Relaxed structures: I41md TaAs(001) on Pm-3m BaSnO3(110)

6 cells of TaAs(001) on 3 of BaSnO3(110), with [010] along [1-11]; the film is strained by +3.9% and −2.1% in the plane and −0.5% along its normal. The learned potential PET-MAD placed the film on the substrate, for up to three pairs of terminations. DFT then relaxed up to 6 Å on each side of the interface, with the rest of the substrate held and the rest of the film rigid, and the same atoms of each slab alone.

The interface (24 As, 21 Ba, 63 O, 21 Sn and 24 Ta atoms), relaxed in r2SCAN+rVV10:
153
Lattice="4.1233 5.8312 0 -8.2465 5.8312 0 0 0 44.8" pbc="T T F"
O -6.184 4.471 6.639
O -2.061 4.47 6.639
O 2.063 4.471 6.639
Ba -4.122 5.684 7.647
Ba 0.001 5.684 7.647
Ba -4.122 11.515 7.647
O 0.001 2.621 7.791
O -4.122 8.452 7.791
O 0.001 8.452 7.791
Sn -2.06 2.974 7.888
Sn 2.063 2.974 7.888
Sn -2.06 8.805 7.888
O -6.185 7.136 9.086
O -2.061 7.136 9.086
O 2.062 7.136 9.086
O -2.065 4.23 9.459
O 2.058 4.23 9.459
O -2.065 10.061 9.459
O -0.001 0.017 10.718
Sn -6.185 5.826 10.722
O -4.124 5.848 10.718
Sn -2.062 5.826 10.722
O -0.001 5.848 10.718
Sn 2.061 5.826 10.722
Ba -0.002 2.889 10.769
Ba -4.126 8.72 10.769
Ba -0.003 8.72 10.769
O -2.062 1.458 12.191
O -6.185 4.373 12.191
O -2.062 4.373 12.191
O 2.062 4.373 12.191
O -6.185 7.289 12.191
O -2.062 7.289 12.191
Ba 0 0 13.649
O -4.123 2.916 13.649
Sn -2.062 2.916 13.649
O 0 2.916 13.649
Sn 2.062 2.916 13.649
Ba -4.123 5.831 13.649
Ba 0 5.831 13.649
O -4.123 8.747 13.649
Sn -2.062 8.747 13.649
O -2.062 1.458 15.107
O -6.185 4.373 15.107
O -2.062 4.373 15.107
O 2.062 4.373 15.107
O -6.185 7.289 15.107
O -2.062 7.289 15.107
O 0 0 16.564
Ba -4.123 2.916 16.564
Ba 0 2.916 16.564
Sn -6.185 5.831 16.564
O -4.123 5.831 16.564
Sn -2.062 5.831 16.564
O 0 5.831 16.564
Sn 2.062 5.831 16.564
Ba -4.123 8.747 16.564
O -2.062 1.458 18.022
O -6.185 4.373 18.022
O -2.062 4.373 18.022
O 2.062 4.373 18.022
O -6.185 7.289 18.022
O -2.062 7.289 18.022
Ba 0 0 19.48
O -4.123 2.916 19.48
Sn -2.062 2.916 19.48
O 0 2.916 19.48
Sn 2.062 2.916 19.48
Ba -4.123 5.831 19.48
Ba 0 5.831 19.48
O -4.123 8.747 19.48
Sn -2.062 8.747 19.48
O -2.062 1.458 20.938
O -6.185 4.373 20.938
O -2.062 4.373 20.938
O 2.062 4.373 20.938
O -6.185 7.289 20.938
O -2.062 7.289 20.938
Ba -4.077 2.906 22.262
Ba -4.109 8.777 22.347
O -0.014 0.011 22.37
Ba -0.008 2.885 22.356
Sn -6.19 5.848 22.408
Sn -2.05 5.832 22.423
O -0.012 5.787 22.409
Sn 2.057 5.808 22.411
O -4.111 5.852 22.463
O 2.058 7.267 23.804
O -2.25 10.228 23.826
O -2.065 4.327 23.878
O 2.039 4.319 23.903
O -6.215 7.304 23.902
O -2.014 7.303 23.958
Ba -0.036 5.525 25.335
Ba -8.088 5.913 25.296
Ba -4.001 6.109 25.3
Sn -1.437 8.887 25.27
Sn -2.388 2.842 25.404
Sn -5.913 8.83 25.529
O -3.127 8.953 26.407
O 0.386 2.875 26.459
O -2.321 4.793 26.71
O 2.206 5.305 26.689
O -0.742 7.462 26.786
O -6.046 5.353 27.066
Ta -2.908 9.761 28.222
Ta 0.416 2.706 28.405
Ta 2.224 5.71 28.508
Ta -2.536 4.849 28.552
Ta -5.314 6.548 28.626
Ta -0.389 7.545 28.616
As -5.424 9.11 29.296
As -2.057 2.362 29.354
As -0.082 5.118 29.449
As -7.712 6.168 29.435
As -2.875 7.266 29.39
As -4.827 4.171 29.524
Ta -6.553 7.636 31.313
Ta -4.547 10.554 31.342
Ta -1.087 3.734 31.379
Ta -3.848 5.731 31.381
Ta 0.985 6.662 31.372
Ta -1.763 8.588 31.39
As -0.729 1.32 32.326
As -3.482 3.266 32.341
As 1.323 4.225 32.321
As -6.253 5.212 32.329
As -1.424 6.173 32.328
As -4.178 8.147 32.334
Ta -2.116 2.29 34.312
Ta -4.865 4.234 34.312
Ta -0.055 5.205 34.312
Ta -7.614 6.177 34.312
Ta -2.804 7.149 34.312
Ta -5.552 9.093 34.312
As 0.289 2.776 35.256
As -2.46 4.72 35.256
As 2.35 5.691 35.256
As -5.209 6.663 35.256
As -0.399 7.635 35.256
As -3.147 9.579 35.256
Ta -0.742 1.32 37.222
Ta -3.491 3.263 37.222
Ta 1.319 4.235 37.222
Ta -6.24 5.207 37.222
Ta -1.43 6.179 37.222
Ta -4.179 8.123 37.222
As -1.089 3.748 38.197
As -3.838 5.691 38.197
As 0.972 6.663 38.197
As -6.587 7.635 38.197
As -1.776 8.607 38.197
As -4.525 10.55 38.197

The strained slab of I41md TaAs(001) alone (24 As and 24 Ta atoms), relaxed in r2SCAN+rVV10:
48
Lattice="4.1233 5.8312 0 -8.2465 5.8312 0 0 0 24" pbc="T T F"
As -2.101 2.267 6.396
As -0.04 5.182 6.395
Ta -2.143 4.482 7.837
Ta 2.056 5.887 7.848
Ta -0.077 7.395 7.84
Ta -0.01 2.975 7.852
Ta -5.191 6.637 8.207
Ta -3.133 9.555 8.207
As -4.696 4.099 8.468
As -7.753 6.263 8.465
As -2.633 7.016 8.468
As -5.693 9.177 8.465
Ta -1.069 3.721 10.391
Ta 0.993 6.636 10.391
Ta -3.815 5.663 10.458
Ta -6.567 7.609 10.458
Ta -1.754 8.579 10.458
Ta -4.506 10.525 10.457
As -0.759 1.315 11.402
As -3.44 3.21 11.401
As 1.302 4.23 11.402
As -1.378 6.127 11.401
As -6.223 5.179 11.452
As -4.161 8.094 11.452
Ta -2.1 2.261 13.421
Ta -4.849 4.205 13.421
Ta -0.039 5.177 13.421
Ta -7.598 6.149 13.421
Ta -2.788 7.121 13.421
Ta -5.536 9.064 13.421
As 0.305 2.747 14.366
As -2.444 4.691 14.366
As 2.366 5.663 14.366
As -5.193 6.635 14.366
As -0.383 7.607 14.366
As -3.131 9.55 14.366
Ta -0.727 1.291 16.331
Ta -3.475 3.235 16.331
Ta 1.335 4.207 16.331
Ta -6.224 5.179 16.331
Ta -1.414 6.15 16.331
Ta -4.163 8.094 16.331
As -1.073 3.719 17.306
As -3.822 5.663 17.306
As 0.988 6.635 17.306
As -6.571 7.606 17.306
As -1.76 8.578 17.306
As -4.509 10.522 17.306
